Relaxed point defects in K6TaNb5O18 (Pmm2)

Each is one defect in a periodic cell, named by the atoms that it adds and removes. Nearby atoms may have rearranged, and its site needn't be the most stable one. Unless it was free, the lattice is the bulk crystal's, which may come from another functional.

One O vacancy (K24Nb20O71Ta4, charge +2), loosely relaxed in r2SCAN:
119
Lattice="0 5.626 -8.1684 0 5.626 8.1684 16.878 0 0" pbc="T T T"
K 2.78 5.625 -8.074
K 8.474 5.625 -8.073
K 14.071 5.625 -8.092
O 0.015 5.625 -7.996
O 11.245 5.625 -7.996
O 4.247 4.252 -6.091
O 6.98 4.253 -6.095
Ta 0.004 5.625 -6.098
Nb 11.273 5.627 -6.117
O 4.248 6.992 -6.097
O 6.982 6.997 -6.092
O 12.655 4.212 -5.961
O 15.49 4.227 -5.965
O 12.655 7.037 -5.96
O 15.49 7.022 -5.965
O 1.413 4.228 -5.95
O 9.819 4.227 -5.943
O 1.414 7.02 -5.95
O 9.821 7.024 -5.943
Nb 5.626 5.626 -5.726
K 0.006 2.812 -4.004
K 5.622 2.81 -3.978
K 11.256 2.812 -4.007
K 2.782 5.625 -3.973
K 8.474 5.625 -3.972
K 14.071 5.625 -4.006
K 0.008 8.439 -4.004
K 5.621 8.439 -3.978
K 11.257 8.439 -4.007
O 2.862 2.808 -3.914
O 8.372 2.807 -3.913
O 14.081 2.811 -3.917
O 0.002 5.625 -3.913
O 5.621 5.625 -3.891
O 11.259 5.623 -3.913
O 2.863 8.44 -3.914
O 8.373 8.441 -3.913
O 14.081 8.438 -3.916
Nb 2.797 2.808 -2.029
Nb 8.458 2.808 -2.028
Nb 14.082 2.813 -2.04
Nb 11.28 5.629 -2.034
Ta 16.871 5.624 -2.016
Nb 2.796 8.442 -2.029
Nb 8.455 8.446 -2.028
Nb 14.085 8.44 -2.04
O 1.411 1.395 -1.892
O 9.825 1.395 -1.887
O 12.659 1.41 -1.875
O 15.491 1.398 -1.88
O 1.411 4.221 -1.895
O 4.224 4.22 -1.879
O 7.007 4.216 -1.876
O 9.825 4.212 -1.891
O 12.659 4.213 -1.875
O 15.49 4.228 -1.88
O 1.412 7.031 -1.895
O 4.226 7.032 -1.877
O 7.01 7.029 -1.876
O 9.826 7.033 -1.891
O 12.66 7.034 -1.875
O 15.49 7.023 -1.88
O 12.659 9.838 -1.875
O 1.413 9.857 -1.892
O 9.827 9.85 -1.886
O 15.491 9.852 -1.88
O 4.248 1.374 -1.777
O 6.986 1.371 -1.769
Nb 5.626 5.625 -1.812
O 4.248 9.877 -1.772
O 6.987 9.874 -1.773
K 5.621 2.814 0.115
K 11.266 2.812 0.075
K 16.876 2.812 0.078
K 2.781 5.626 0.091
K 8.475 5.624 0.09
K 14.072 5.625 0.076
K -0.001 8.439 0.078
K 5.622 8.436 0.115
K 11.266 8.439 0.075
O 2.79 2.831 0.162
O 8.446 2.829 0.163
O 14.082 2.809 0.168
O 0.011 5.625 0.166
O 5.618 5.624 0.153
O 11.247 5.624 0.167
O 2.79 8.418 0.163
O 8.446 8.418 0.163
O 14.082 8.439 0.168
Nb 2.791 2.821 2.037
Nb 8.467 2.82 2.04
Nb 14.088 2.805 2.045
Nb 11.291 5.624 2.047
Nb 2.792 8.432 2.038
Nb 8.469 8.431 2.039
Nb 14.085 8.447 2.044
Nb 5.628 5.626 2.087
Ta 16.867 5.628 2.066
O 1.403 4.221 2.204
O 4.223 4.215 2.202
O 7.008 4.215 2.202
O 9.829 4.219 2.212
O 12.658 4.214 2.205
O 15.486 4.228 2.201
O 1.403 7.027 2.206
O 4.221 7.029 2.201
O 7.007 7.033 2.201
O 9.829 7.032 2.211
O 12.657 7.036 2.205
O 15.485 7.021 2.2
O 0.003 5.624 4.249
K 2.78 5.625 4.156
O 5.62 5.624 4.196
K 8.474 5.625 4.156
K 14.071 5.625 4.161
O 11.257 5.624 4.25
Nb 5.623 5.626 6.027
Nb 11.279 5.625 6.129
Ta 16.873 5.627 6.147

One Ta vacancy (K24Nb20O72Ta3, charge -5), loosely relaxed in r2SCAN:
119
Lattice="0 5.626 -8.1684 0 5.626 8.1684 16.878 0 0" pbc="T T T"
K 8.439 5.625 -8.071
K 2.653 5.626 -7.99
O 5.642 5.625 -8.012
O 11.236 5.624 -8.012
K 14.225 5.625 -7.99
Nb 5.607 5.626 -6.112
Nb 11.272 5.625 -6.112
O 1.513 4.153 -5.968
O 4.286 4.207 -5.969
O 7.056 4.226 -5.953
O 9.823 4.225 -5.953
O 12.593 4.206 -5.969
O 15.366 4.153 -5.967
O 4.286 7.044 -5.969
O 7.056 7.024 -5.953
O 9.823 7.024 -5.953
O 12.593 7.044 -5.969
O 1.513 7.098 -5.968
O 15.366 7.097 -5.968
K 0.001 2.974 -4.082
K 2.66 5.626 -4.074
K 14.218 5.625 -4.074
K 0 8.277 -4.083
K 5.623 2.81 -4.01
K 11.256 2.81 -4.009
K 8.439 5.625 -4.007
K 5.623 8.441 -4.009
K 11.255 8.44 -4.01
O 2.858 2.836 -3.909
O 8.439 2.81 -3.908
O 14.021 2.835 -3.91
O 5.637 5.625 -3.924
O 11.242 5.624 -3.924
O 2.858 8.414 -3.909
O 8.439 8.439 -3.909
O 14.021 8.414 -3.909
O 0.001 5.625 -3.673
O 1.419 1.413 -2.007
O 15.46 1.413 -2.007
Nb 2.778 2.815 -2.01
Nb 8.439 2.814 -2.017
Nb 14.101 2.814 -2.01
Nb 5.598 5.626 -2.03
Nb 11.28 5.626 -2.03
Nb 2.778 8.438 -2.01
Nb 8.439 8.438 -2.017
Nb 14.1 8.438 -2.01
O 1.419 9.838 -2.008
O 15.46 9.838 -2.007
O 4.229 1.404 -1.868
O 7.038 1.407 -1.862
O 9.841 1.407 -1.862
O 12.65 1.403 -1.868
O 4.241 4.22 -1.892
O 7.041 4.22 -1.881
O 9.839 4.219 -1.88
O 12.638 4.22 -1.893
Ta 0 5.626 -1.873
O 4.24 7.03 -1.892
O 7.041 7.03 -1.881
O 9.839 7.03 -1.881
O 12.639 7.029 -1.892
O 4.229 9.847 -1.868
O 7.038 9.843 -1.862
O 9.841 9.842 -1.862
O 12.65 9.846 -1.868
O 1.42 4.211 -1.791
O 15.459 4.21 -1.791
O 1.419 7.041 -1.79
O 15.46 7.041 -1.79
O 2.857 2.806 0.123
K 5.617 2.816 0.096
K 11.262 2.816 0.096
O 14.022 2.805 0.123
K 2.813 5.626 0.128
O 5.644 5.625 0.142
K 8.439 5.625 0.09
O 11.235 5.625 0.142
K 14.066 5.625 0.128
O 2.857 8.446 0.123
K 5.617 8.435 0.096
K 11.261 8.434 0.095
O 14.022 8.445 0.123
K 0.001 2.651 0.2
O 8.439 2.816 0.155
O 0.001 5.624 0.233
O 8.439 8.433 0.154
K 0.001 8.6 0.2
Nb 2.744 2.763 2.057
Nb 8.439 2.826 2.058
Nb 14.135 2.763 2.057
Nb 5.582 5.626 2.052
Nb 11.297 5.626 2.052
Nb 8.439 8.425 2.058
Nb 2.744 8.489 2.057
Nb 14.135 8.488 2.057
O 1.429 4.245 2.188
O 4.29 4.234 2.238
O 7.06 4.217 2.222
O 9.818 4.217 2.222
O 12.589 4.234 2.238
O 15.45 4.244 2.188
Ta 0.001 5.626 2.176
O 1.428 7.007 2.186
O 4.29 7.017 2.238
O 7.06 7.033 2.222
O 9.819 7.033 2.222
O 12.59 7.016 2.237
O 15.45 7.006 2.186
O 0.001 5.626 4.135
K 2.814 5.626 4.154
K 8.439 5.625 4.167
K 14.065 5.625 4.154
O 5.656 5.625 4.274
O 11.223 5.625 4.274
Ta 0 5.626 6.219
Nb 5.601 5.626 6.159
Nb 11.278 5.626 6.159
O 0.001 5.626 8.023

One Nb vacancy (K24Nb19O72Ta4, charge -5), relaxed in r2SCAN:
119
Lattice="0 5.626 -8.1684 0 5.626 8.1684 16.878 0 0" pbc="T T T"
K 2.815 5.621 -8.069
K 14.064 5.622 -8.069
O 0.001 5.622 -8.011
O 5.568 5.633 -8.046
O 11.311 5.633 -8.046
K 8.44 5.762 -7.967
Ta 0.001 5.612 -6.089
Nb 5.682 5.68 -6.112
Nb 11.197 5.68 -6.112
O 1.369 4.231 -5.954
O 6.993 4.204 -5.98
O 9.886 4.204 -5.98
O 15.511 4.231 -5.954
O 1.37 7.029 -5.957
O 4.138 7.024 -5.969
O 6.918 6.968 -5.967
O 9.961 6.968 -5.967
O 12.741 7.024 -5.969
O 15.51 7.029 -5.957
O 4.139 4.201 -5.933
O 12.74 4.201 -5.933
K 8.439 5.767 -4.083
K 5.758 8.439 -4.075
K 11.121 8.439 -4.075
K 0.001 2.813 -4.003
K 5.623 2.812 -4.012
O 8.44 2.812 -4.022
K 11.256 2.813 -4.012
K 2.808 5.623 -4.008
K 14.071 5.623 -4.008
K 0 8.439 -4.003
O 2.767 2.812 -3.895
O 14.112 2.812 -3.895
O 0.001 5.623 -3.906
O 5.565 5.645 -3.91
O 11.314 5.646 -3.91
O 2.784 8.438 -3.922
O 14.095 8.438 -3.922
O 8.439 8.438 -3.703
O 7.004 1.392 -1.988
O 9.876 1.392 -1.989
Nb 2.818 2.813 -2.011
Nb 14.061 2.813 -2.01
O 7.003 4.233 -1.989
O 9.876 4.233 -1.989
Ta 0 5.627 -1.997
Nb 5.64 5.628 -2.01
Nb 11.238 5.627 -2.01
Nb 2.821 8.439 -2.028
Nb 14.057 8.439 -2.028
O 1.387 1.394 -1.867
O 4.192 1.411 -1.868
O 12.688 1.411 -1.868
O 15.493 1.395 -1.867
Nb 8.438 2.814 -1.91
O 1.386 4.23 -1.866
O 4.192 4.213 -1.868
O 12.688 4.213 -1.868
O 15.493 4.23 -1.867
O 1.385 7.023 -1.883
O 4.183 7.036 -1.891
O 12.696 7.037 -1.891
O 15.495 7.023 -1.883
Nb 8.439 8.44 -1.906
O 4.184 9.839 -1.891
O 12.696 9.839 -1.891
O 1.385 9.853 -1.883
O 15.495 9.853 -1.883
O 7.003 7.014 -1.806
O 9.876 7.015 -1.805
O 7.003 9.862 -1.804
O 9.876 9.862 -1.804
O 8.44 2.813 -0.106
K 0.001 2.812 0.102
K 2.815 5.629 0.099
O 5.568 5.618 0.122
O 11.311 5.618 0.122
K 14.064 5.63 0.099
K 0.001 8.439 0.099
O 2.78 8.438 0.14
K 5.628 8.438 0.125
K 11.251 8.439 0.125
O 14.099 8.438 0.14
O 2.778 2.812 0.156
K 5.763 2.813 0.177
K 11.116 2.813 0.177
O 14.101 2.812 0.156
K 8.439 5.49 0.201
O 0.001 5.628 0.158
O 8.439 8.435 0.232
Nb 2.813 2.813 2.057
Nb 14.066 2.813 2.057
Ta 0.001 5.639 2.079
Nb 5.682 5.571 2.056
Nb 11.196 5.572 2.056
Nb 2.845 8.439 2.052
Nb 14.034 8.439 2.052
O 1.37 4.221 2.211
O 4.138 4.227 2.2
O 12.741 4.227 2.199
O 15.51 4.221 2.211
O 6.918 4.283 2.201
O 9.961 4.283 2.201
O 1.369 7.02 2.214
O 4.139 7.049 2.236
O 6.992 7.047 2.19
O 9.887 7.047 2.19
O 12.74 7.049 2.236
O 15.511 7.02 2.215
Nb 8.439 8.439 2.18
K 8.439 5.485 4.085
K 2.809 5.628 4.161
K 14.071 5.628 4.161
O 0.001 5.626 4.262
O 5.565 5.604 4.259
O 11.314 5.604 4.258
Ta 0 5.625 6.172
Nb 5.64 5.626 6.158
Nb 11.239 5.627 6.158

One interstitial O atom (K24Nb20O73Ta4, charge -2), loosely relaxed in r2SCAN:
121
Lattice="0 5.626 -8.1684 0 5.626 8.1684 16.878 0 0" pbc="T T T"
K 2.789 5.642 -8.102
K 8.421 5.612 -8.088
K 14.049 5.621 -8.104
O 5.596 5.638 -7.976
O 11.258 5.614 -7.995
O 16.867 5.634 -7.97
Nb 11.231 5.625 -6.109
Ta 16.823 5.634 -6.068
Nb 5.557 5.656 -6.089
O 7.041 4.21 -5.975
O 9.881 4.165 -6.01
O 1.407 7.025 -5.954
O 7.053 7.007 -5.986
O 9.874 7.019 -5.962
O 12.689 7.002 -5.955
O 4.219 7.061 -5.964
O 4.218 4.239 -5.905
O 12.686 4.216 -5.947
O 15.501 4.219 -5.949
O 1.403 4.253 -5.934
O 15.503 7.04 -5.938
K 8.502 5.542 -4.173
K 11.234 2.795 -3.964
K 5.613 2.852 -3.965
K 2.825 5.641 -3.957
K 14.05 5.617 -3.958
K 11.219 8.422 -3.967
K 16.866 8.45 -3.952
O 2.796 2.825 -3.921
O 8.444 2.806 -3.925
O 14.074 2.809 -3.922
K 16.869 2.821 -3.94
O 11.255 5.598 -3.925
O 16.869 5.634 -3.916
O 5.682 5.704 -3.894
O 8.363 8.36 -3.895
O 14.072 8.434 -3.917
O 2.787 8.464 -3.93
Nb 8.378 2.847 -2.026
Nb 14.006 2.78 -2.019
Nb 2.907 2.892 -2.011
Ta 16.859 5.615 -1.998
Nb 11.207 5.659 -2.019
Nb 5.84 5.853 -2.006
Nb 8.2 8.21 -2.008
Nb 2.823 8.402 -2.019
Nb 14.065 8.447 -2.019
O 1.375 1.416 -1.877
O 4.197 1.417 -1.862
O 7.02 1.405 -1.862
O 9.846 1.4 -1.861
O 12.67 1.394 -1.874
O 15.476 1.4 -1.861
O 6.922 4.077 -1.869
O 9.843 4.221 -1.86
O 12.675 4.212 -1.857
O 15.481 4.232 -1.868
O 1.388 4.251 -1.866
O 4.214 4.251 -1.882
O 7.808 6.259 -1.934
O 4.023 6.937 -1.866
O 12.723 6.995 -1.862
O 15.475 7.028 -1.861
O 1.32 7.069 -1.867
O 10.019 7.134 -1.867
O 6.234 7.803 -1.931
O 4.197 9.846 -1.862
O 9.818 9.814 -1.884
O 12.654 9.829 -1.86
O 1.373 9.865 -1.862
O 15.472 9.858 -1.867
K 5.595 2.833 0.078
K 11.238 2.802 0.068
K 16.856 2.82 0.062
K 2.789 5.638 0.082
K 14.051 5.618 0.077
K 11.237 8.43 0.084
K 16.855 8.45 0.076
O 2.776 2.825 0.18
O 8.445 2.798 0.19
O 14.072 2.805 0.193
O 11.263 5.6 0.206
O 16.867 5.632 0.197
O 5.681 5.709 0.155
O 8.364 8.357 0.152
O 14.072 8.435 0.193
O 2.774 8.465 0.21
K 8.513 5.535 0.28
K 5.503 8.538 0.271
Nb 2.727 2.828 2.065
Nb 8.395 2.81 2.077
Nb 14.033 2.815 2.075
O 4.213 4.251 2.147
Nb 11.229 5.623 2.098
Ta 16.824 5.636 2.101
Nb 5.565 5.661 2.054
Nb 8.389 8.429 2.053
Nb 14.032 8.441 2.079
Nb 2.726 8.461 2.102
O 1.405 4.249 2.218
O 7.045 4.222 2.203
O 12.689 4.213 2.237
O 15.501 4.216 2.218
O 1.408 7.021 2.227
O 9.866 7.019 2.219
O 12.69 7.007 2.228
O 15.503 7.04 2.225
O 4.233 7.063 2.216
O 9.877 4.173 2.256
O 7.055 7.009 2.265
K 5.534 2.901 3.999
K 2.806 5.646 4.214
O 5.598 5.635 4.24
K 8.422 5.59 4.2
K 14.048 5.62 4.22
O 16.87 5.631 4.247
O 11.247 5.609 4.253
Nb 5.652 5.586 6.142
Nb 11.127 5.543 6.157
Ta 0.033 5.657 6.169
O 7.113 4.363 6.295

One interstitial O atom (K24Nb20O73Ta4, charge -1, atomic moments summing to 0.9 μB), loosely relaxed in r2SCAN:
121
Lattice="0 5.626 -8.1684 0 5.626 8.1684 16.878 0 0" pbc="T T T"
K 2.79 5.634 -8.097
K 8.424 5.622 -8.081
K 14.05 5.622 -8.097
O 5.602 5.636 -7.982
O 11.255 5.621 -7.995
O 16.869 5.632 -7.976
Nb 5.555 5.649 -6.1
Nb 11.224 5.625 -6.11
Ta 16.82 5.632 -6.074
O 7.045 4.217 -5.966
O 9.88 4.177 -5.996
O 15.502 4.217 -5.95
O 1.409 7.022 -5.954
O 7.054 7.011 -5.963
O 9.874 7.027 -5.956
O 12.689 7.008 -5.953
O 4.225 7.057 -5.959
O 1.405 4.249 -5.938
O 4.221 4.234 -5.912
O 12.688 4.223 -5.947
O 15.502 7.039 -5.944
K 8.489 5.561 -4.142
K 5.61 2.832 -3.978
K 11.238 2.804 -3.975
K 16.863 2.818 -3.952
K 2.806 5.635 -3.969
K 14.052 5.62 -3.967
K 11.238 8.43 -3.979
K 16.864 8.446 -3.963
O 2.796 2.823 -3.913
O 8.444 2.81 -3.922
O 14.07 2.81 -3.916
O 11.252 5.607 -3.918
O 16.868 5.63 -3.913
O 5.657 5.678 -3.889
O 8.391 8.387 -3.889
O 14.073 8.436 -3.914
O 2.79 8.456 -3.923
Nb 8.386 2.836 -2.029
Nb 14.018 2.788 -2.021
Nb 2.867 2.865 -2.015
Ta 16.855 5.616 -2
Nb 5.725 5.741 -2.011
Nb 11.221 5.658 -2.021
Nb 8.308 8.323 -2.014
Nb 2.81 8.406 -2.022
Nb 14.067 8.447 -2.021
O 1.381 1.417 -1.875
O 4.196 1.405 -1.865
O 7.021 1.405 -1.863
O 9.848 1.412 -1.865
O 12.665 1.392 -1.872
O 15.477 1.399 -1.864
O 6.914 4.081 -1.871
O 1.389 4.245 -1.866
O 4.215 4.244 -1.875
O 12.656 4.21 -1.861
O 15.473 4.231 -1.867
O 9.81 4.253 -1.859
O 7.701 6.354 -1.912
O 4.04 6.929 -1.868
O 12.716 6.999 -1.862
O 15.476 7.027 -1.863
O 1.328 7.063 -1.867
O 10.002 7.143 -1.869
O 6.338 7.708 -1.906
O 4.23 9.814 -1.861
O 9.821 9.821 -1.876
O 12.655 9.834 -1.861
O 1.389 9.866 -1.865
O 15.479 9.857 -1.867
K 5.589 2.821 0.085
K 11.235 2.81 0.072
K 16.852 2.818 0.07
K 2.779 5.633 0.089
K 14.05 5.62 0.08
K 11.247 8.436 0.091
K 16.854 8.447 0.081
O 2.779 2.819 0.179
O 8.44 2.8 0.184
O 14.067 2.808 0.188
O 11.26 5.609 0.199
O 16.866 5.63 0.194
O 5.663 5.687 0.159
O 8.384 8.378 0.155
O 14.071 8.436 0.19
O 2.778 8.457 0.202
K 8.499 5.547 0.269
K 5.515 8.523 0.264
Nb 2.727 2.824 2.063
Nb 8.391 2.809 2.065
Nb 14.029 2.815 2.07
Nb 11.224 5.625 2.087
Ta 16.821 5.632 2.097
Nb 5.559 5.651 2.057
Nb 8.386 8.433 2.054
Nb 14.029 8.44 2.073
Nb 2.727 8.455 2.09
O 1.408 4.246 2.218
O 4.219 4.239 2.162
O 7.049 4.223 2.211
O 9.877 4.181 2.249
O 12.69 4.22 2.232
O 15.502 4.216 2.218
O 1.41 7.02 2.228
O 9.869 7.027 2.221
O 12.689 7.011 2.228
O 15.503 7.039 2.225
O 4.234 7.059 2.22
O 7.057 7.011 2.25
K 5.548 2.881 4.031
K 2.805 5.637 4.203
O 5.602 5.629 4.244
K 8.425 5.609 4.187
K 14.052 5.622 4.209
O 11.246 5.614 4.259
O 16.872 5.629 4.254
Nb 5.645 5.6 6.14
Nb 11.164 5.571 6.153
Ta 0.023 5.65 6.169
O 7.123 4.359 6.293

One interstitial K atom (K25Nb20O72Ta4, charge +1), loosely relaxed in r2SCAN:
121
Lattice="0 5.626 -8.1684 0 5.626 8.1684 16.878 0 0" pbc="T T T"
K 2.797 5.624 -8.084
K 8.438 5.627 -8.099
K 14.077 5.625 -8.102
O 5.628 5.641 -8.018
O 11.238 5.606 -8.02
O 16.871 5.625 -8.01
Ta 0.034 5.624 -6.109
Nb 5.643 5.621 -6.122
Nb 11.331 5.622 -6.131
O 1.348 4.226 -5.965
O 4.166 4.232 -5.989
O 12.636 4.205 -5.965
O 15.448 4.24 -5.976
O 1.343 7.046 -5.972
O 4.155 7.018 -5.963
O 15.442 7.002 -5.969
O 12.621 7.053 -6
O 9.846 4.196 -5.89
O 6.997 4.253 -5.943
O 9.785 6.934 -5.927
O 6.947 7.067 -5.889
K 5.563 2.808 -4.011
K 11.269 2.805 -4.016
K 16.859 2.814 -4.007
K 2.768 5.622 -4.023
K 8.41 5.622 -3.966
K 14.076 5.631 -4.015
O 11.294 5.685 -3.955
K 5.569 8.442 -4.016
K 11.277 8.441 -4
K 16.863 8.439 -4.007
O 2.759 2.824 -3.913
O 8.396 2.799 -3.945
O 14.095 2.816 -3.931
O 5.567 5.568 -3.935
O 16.862 5.627 -3.923
O 2.758 8.43 -3.915
O 14.092 8.428 -3.927
O 8.461 8.464 -3.948
Nb 8.363 2.777 -2.071
Nb 14.039 2.824 -2.05
O 10.018 4.082 -2.077
Nb 5.501 5.61 -2.073
Nb 11.251 5.647 -2.098
O 6.925 7.17 -2.083
Nb 8.38 8.508 -2.079
Nb 2.721 2.811 -2.034
Ta 16.822 5.628 -2.022
Nb 2.719 8.432 -2.038
Nb 14.037 8.452 -2.044
O 1.406 1.386 -1.877
O 4.213 1.406 -1.883
O 7.006 1.442 -1.93
O 9.832 1.367 -1.899
O 12.684 1.401 -1.885
O 15.502 1.399 -1.881
O 4.258 4.163 -1.904
O 12.737 4.249 -1.909
O 15.532 4.195 -1.885
O 1.427 4.253 -1.878
O 1.391 7.019 -1.88
O 4.189 7.012 -1.911
O 12.675 7.04 -1.911
O 15.493 7.024 -1.882
O 4.241 9.812 -1.876
O 9.924 9.783 -1.925
O 15.516 9.828 -1.88
O 1.419 9.873 -1.881
O 7.096 9.929 -1.918
O 12.706 9.865 -1.894
O 7.162 4.332 -1.773
O 9.778 6.926 -1.789
K 11.361 2.731 0.065
K 0.001 2.814 0.079
K 5.626 2.826 0.089
K 9.293 4.81 0.059
K 2.76 5.625 0.089
K 14.116 5.628 0.064
K 7.583 6.437 0.058
K 11.255 8.417 0.068
K 16.875 8.438 0.079
K 5.518 8.519 0.085
O 8.421 2.609 0.194
O 2.797 2.821 0.159
O 14.083 2.823 0.164
O 5.369 5.617 0.211
O 11.499 5.631 0.206
O 16.87 5.625 0.162
O 2.78 8.429 0.156
O 14.062 8.429 0.162
O 8.432 8.648 0.179
Nb 2.824 2.8 2.046
Nb 14.141 2.819 2.049
Nb 2.82 8.432 2.049
Nb 14.133 8.442 2.043
Nb 8.487 2.728 2.1
O 7.036 4.275 2.104
Ta 0.036 5.626 2.063
Nb 5.594 5.602 2.116
Nb 11.379 5.634 2.104
O 9.73 6.948 2.074
Nb 8.493 8.49 2.084
O 1.357 4.224 2.198
O 15.462 4.232 2.204
O 15.431 7.002 2.196
O 1.322 7.056 2.204
O 9.902 4.105 2.271
O 4.153 4.212 2.273
O 12.676 4.208 2.266
O 4.104 7.022 2.258
O 6.871 7.121 2.267
O 12.627 7.073 2.27
K 8.417 5.63 4.1
K 2.761 5.622 4.171
O 5.581 5.601 4.25
K 14.078 5.631 4.182
O 11.247 5.653 4.239
O 16.862 5.625 4.25
Nb 5.524 5.627 6.141
Nb 11.215 5.631 6.132
Ta 16.825 5.627 6.152

One interstitial Ta atom (K24Nb20O72Ta5, charge +5), loosely relaxed in r2SCAN:
121
Lattice="0 5.626 -8.1684 0 5.626 8.1684 16.878 0 0" pbc="T T T"
K 2.778 5.635 -8.094
O 5.584 5.61 -8.088
O 11.298 5.612 -8.064
K 14.115 5.636 -8.067
O 0.011 5.637 -8.019
Nb 11.275 5.644 -6.214
Nb 5.529 5.68 -6.209
O 9.825 4.216 -6.059
Ta 0.02 5.666 -6.125
O 9.893 7.047 -6.06
O 1.365 4.226 -5.978
O 4.179 4.211 -5.991
O 15.463 4.248 -5.977
O 1.369 7.045 -5.979
O 4.133 6.999 -5.991
O 15.458 7.015 -5.97
O 12.62 4.216 -5.883
O 12.644 6.989 -5.881
K 8.259 5.771 -4.797
K 5.587 8.417 -4.053
K 0.014 2.825 -4.041
K 5.631 2.835 -4.011
K 11.247 2.86 -3.968
K 2.792 5.631 -4.048
K 14.101 5.63 -4.017
K 0.016 8.447 -4.046
O 8.498 8.374 -3.97
K 11.282 8.376 -4
O 2.798 2.834 -3.916
O 14.116 2.822 -3.896
O 5.642 5.574 -3.932
O 16.871 5.627 -3.911
O 2.794 8.429 -3.925
O 14.129 8.458 -3.906
O 8.61 3.51 -3.495
O 10.552 5.464 -3.476
Ta 8.768 5.304 -2.391
Nb 2.764 2.823 -2.057
Nb 5.52 5.614 -2.056
O 7.341 6.727 -2.123
Nb 2.742 8.425 -2.06
Nb 14.19 2.784 -2.037
Ta 0.016 5.622 -2.028
O 12.688 7.056 -1.985
Nb 8.456 8.544 -2.046
Nb 14.213 8.479 -2.043
O 1.419 1.394 -1.893
O 4.218 1.4 -1.911
O 9.878 1.365 -1.916
O 12.676 1.389 -1.911
O 15.499 1.381 -1.872
O 1.411 4.229 -1.889
O 4.287 4.177 -1.881
O 12.648 4.166 -1.895
O 15.48 4.233 -1.859
O 1.426 6.989 -1.89
O 15.495 7.019 -1.862
O 4.312 7.068 -1.905
O 7.001 9.729 -1.92
O 1.399 9.838 -1.896
O 4.19 9.802 -1.889
O 9.869 9.783 -1.891
O 12.679 9.805 -1.885
O 15.505 9.875 -1.863
Nb 8.418 2.524 -1.758
O 7.177 4.318 -1.672
Nb 11.535 5.651 -1.724
O 9.748 6.893 -1.658
O 9.769 4.299 -1.233
K 0.009 2.827 0.095
O 2.793 2.829 0.142
K 5.581 2.85 0.095
K 2.812 5.639 0.083
K 0.012 8.447 0.097
O 2.788 8.419 0.143
K 5.575 8.448 0.085
O 8.372 8.376 0.123
K 11.28 8.453 0.121
K 8.397 11.172 0.064
O 8.365 2.679 0.174
K 11.331 2.792 0.181
O 14.054 2.799 0.172
O 0.015 5.635 0.158
K 14.16 5.637 0.156
O 5.657 5.715 0.182
O 11.394 5.73 0.22
O 14.041 8.439 0.169
K 8.379 5.707 0.495
Nb 2.779 2.858 2.017
Nb 2.779 8.481 2.02
Nb 8.412 8.462 1.974
Nb 14.111 8.496 2.05
O 6.872 1.486 2.053
Nb 14.11 2.83 2.054
Nb 8.439 2.924 2.119
O 9.835 4.226 2.139
Ta 0.014 5.665 2.05
Nb 5.558 5.69 2.067
O 6.967 9.791 2.095
O 1.38 4.231 2.197
O 4.224 4.214 2.175
O 7.044 4.229 2.222
O 12.635 4.205 2.237
O 15.469 4.228 2.187
Nb 11.339 5.693 2.192
O 1.387 7.026 2.205
O 4.199 7.044 2.225
O 15.466 7.03 2.195
O 12.666 7.05 2.293
O 9.834 7.053 2.3
O 7.049 7.053 2.357
K 2.785 5.634 4.121
K 14.13 5.634 4.146
O 5.585 5.572 4.239
K 8.436 5.621 4.174
O 11.247 5.573 4.246
O 0.005 5.629 4.258
Ta 0.054 5.639 6.139
Nb 5.46 5.582 6.107
Nb 11.42 5.595 6.137
O 7.027 6.961 6.168
